Relaxed structures: P3121 Se(10-10) on C2/c BiVO4(11-1)

3 cells of Se(10-10) on 2 of BiVO4(11-1), with [0001] along [101]; the film is strained by +1.7% and −2.3% in the plane and −0.2% along its normal. The learned potential PET-MAD placed the film on the substrate, for up to three pairs of terminations. DFT then relaxed up to 6 Å on each side of the interface, with the rest of the substrate held and the rest of the film rigid, and the same atoms of each slab alone.

The interface (Bi16O64Se54V16), relaxed in r2SCAN+rVV10:
150
Lattice="5.1177 0 0 -0.0016 12.6431 0 0 0 53.76" pbc="T T F"
O 0.85 4.453 6.707
O 3.408 10.774 6.707
Bi 5.084 0.012 6.928
Bi 2.524 6.333 6.928
O 4.489 2.168 7.11
O 1.929 8.49 7.11
O 1.833 1.114 7.565
O 4.391 7.436 7.565
V 5.01 3.641 7.776
V 2.45 9.962 7.776
O 3.582 4.681 8.063
O 1.023 11.002 8.063
O 1.437 6.241 8.778
O 3.995 12.562 8.778
V 2.586 0.969 9.065
V 0.026 7.29 9.065
O 0.704 3.413 9.32
O 3.262 9.735 9.32
O 3.255 2.368 9.834
O 0.695 8.69 9.834
O 1.401 0.374 10.096
O 3.959 6.695 10.096
Bi 2.519 4.568 10.167
Bi 5.077 10.89 10.167
Bi 5.099 2.014 11.399
Bi 2.539 8.335 11.399
O 1.248 6.221 11.537
O 3.806 12.543 11.537
O 4.398 4.277 11.751
O 1.838 10.598 11.751
O 1.839 3.327 12.17
O 4.397 9.649 12.17
V 0.003 5.631 12.549
V 2.561 11.953 12.549
O 1.292 0.441 12.828
O 3.85 6.762 12.828
O 3.833 1.874 13.43
O 1.273 8.196 13.43
V 2.562 3.005 13.709
V 0.002 9.327 13.709
O 0.726 5.309 14.087
O 3.284 11.631 14.087
O 3.285 4.359 14.507
O 0.725 10.681 14.507
O 1.291 2.45 14.733
O 3.849 8.772 14.733
Bi 0.003 0.347 14.884
Bi 2.561 6.668 14.884
Bi 0.002 4.034 16.048
Bi 2.56 10.355 16.048
O 3.832 1.93 16.198
O 1.272 8.252 16.198
O 1.838 0.021 16.425
O 4.396 6.343 16.425
O 1.837 5.393 16.845
O 4.395 11.714 16.845
V 2.561 1.375 17.223
V 0.001 7.697 17.223
O 1.29 2.506 17.502
O 3.848 8.828 17.502
O 3.831 3.94 18.104
O 1.271 10.261 18.104
V 2.56 5.071 18.383
V 0 11.393 18.383
O 3.284 1.054 18.761
O 0.724 7.375 18.761
O 0.693 0.129 19.146
O 3.252 6.449 19.138
O 1.309 4.491 19.406
O 3.867 10.814 19.401
Bi 0.013 2.401 19.53
Bi 2.571 8.713 19.532
Bi 2.592 12.468 20.742
O 3.718 4.003 20.848
Bi 0.041 6.143 20.756
O 1.181 10.323 20.849
O 1.841 2.02 21.095
O 4.407 8.346 21.103
O 4.386 0.998 21.607
O 1.837 7.3 21.586
V 2.519 3.414 21.873
V 5.089 9.743 21.872
O 3.697 10.815 22.137
O 1.113 4.47 22.161
O 4.074 6.029 22.854
O 1.492 12.36 22.858
V 0.081 0.772 23.145
V 2.654 7.071 23.129
O 3.262 3.25 23.38
O 0.699 9.591 23.388
O 0.627 2.229 23.828
O 3.176 8.53 23.819
Bi 0.001 4.38 24.008
Bi 2.576 10.732 23.983
O 1.671 6.274 24.196
O 4.197 12.64 24.219
Se 2.147 0.343 26.489
Se 2.025 8.583 26.594
Se 2.17 4.534 26.682
Se 3.889 3.036 27.384
Se 3.837 11.515 27.376
Se 3.813 7.301 27.457
Se 0.455 0.301 28.165
Se 0.453 4.495 28.326
Se 0.393 8.776 28.319
Se 2.164 2.399 30.298
Se 2.152 6.65 30.29
Se 2.159 10.854 30.299
Se 3.879 0.96 31.144
Se 3.864 5.194 31.135
Se 3.861 9.403 31.158
Se 0.462 2.429 31.983
Se 0.462 6.644 31.983
Se 0.461 10.858 31.983
Se 2.159 0.324 34.007
Se 2.159 4.538 34.007
Se 2.158 8.752 34.007
Se 3.886 3.099 34.85
Se 3.886 7.314 34.85
Se 3.885 11.528 34.85
Se 0.462 0.322 35.708
Se 0.462 4.537 35.708
Se 0.461 8.751 35.708
Se 2.159 2.431 37.732
Se 2.159 6.645 37.732
Se 2.158 10.859 37.732
Se 3.887 0.992 38.575
Se 3.886 5.207 38.575
Se 3.885 9.421 38.575
Se 0.462 2.429 39.433
Se 0.462 6.644 39.433
Se 0.461 10.858 39.433
Se 2.159 0.324 41.457
Se 2.159 4.538 41.457
Se 2.158 8.752 41.457
Se 3.886 3.099 42.3
Se 3.886 7.314 42.3
Se 3.885 11.528 42.3
Se 0.484 0.301 43.15
Se 0.483 4.515 43.15
Se 0.483 8.729 43.15
Se 2.28 2.407 45.303
Se 2.279 6.622 45.303
Se 2.279 10.836 45.303
Se 3.974 0.983 46.216
Se 3.974 5.198 46.216
Se 3.973 9.412 46.216
Se 0.588 2.377 46.988
Se 0.588 6.591 46.988
Se 0.587 10.806 46.988

The strained slab of P3121 Se(10-10) alone (Se54), relaxed in r2SCAN+rVV10:
54
Lattice="5.1177 0 0 -0.0016 12.6431 0 0 0 33.6" pbc="T T F"
Se 2.074 0.288 6.579
Se 2.074 4.501 6.579
Se 2.074 8.716 6.578
Se 3.804 3.091 7.397
Se 3.804 7.305 7.396
Se 3.802 11.52 7.396
Se 0.406 0.313 8.268
Se 0.407 4.527 8.268
Se 0.406 8.742 8.266
Se 2.173 2.429 10.364
Se 2.172 6.644 10.364
Se 2.172 10.858 10.364
Se 3.887 0.985 11.216
Se 3.887 5.2 11.216
Se 3.886 9.414 11.216
Se 0.486 2.442 12.063
Se 0.485 6.656 12.063
Se 0.485 10.871 12.063
Se 2.183 0.336 14.087
Se 2.182 4.55 14.087
Se 2.182 8.764 14.087
Se 3.91 3.112 14.93
Se 3.909 7.326 14.93
Se 3.909 11.54 14.93
Se 0.486 0.335 15.788
Se 0.486 4.549 15.788
Se 0.485 8.763 15.788
Se 2.183 2.443 17.812
Se 2.182 6.657 17.812
Se 2.182 10.872 17.812
Se 3.91 1.005 18.655
Se 3.91 5.219 18.655
Se 3.909 9.433 18.655
Se 0.486 2.442 19.513
Se 0.485 6.656 19.513
Se 0.485 10.871 19.513
Se 2.183 0.336 21.537
Se 2.182 4.55 21.537
Se 2.182 8.764 21.537
Se 3.91 3.112 22.38
Se 3.909 7.326 22.38
Se 3.909 11.54 22.38
Se 0.507 0.313 23.23
Se 0.507 4.527 23.23
Se 0.506 8.742 23.23
Se 2.304 2.42 25.382
Se 2.303 6.634 25.382
Se 2.303 10.848 25.382
Se 3.998 0.996 26.296
Se 3.997 5.21 26.296
Se 3.997 9.424 26.296
Se 0.612 2.389 27.068
Se 0.611 6.603 27.068
Se 0.611 10.818 27.068
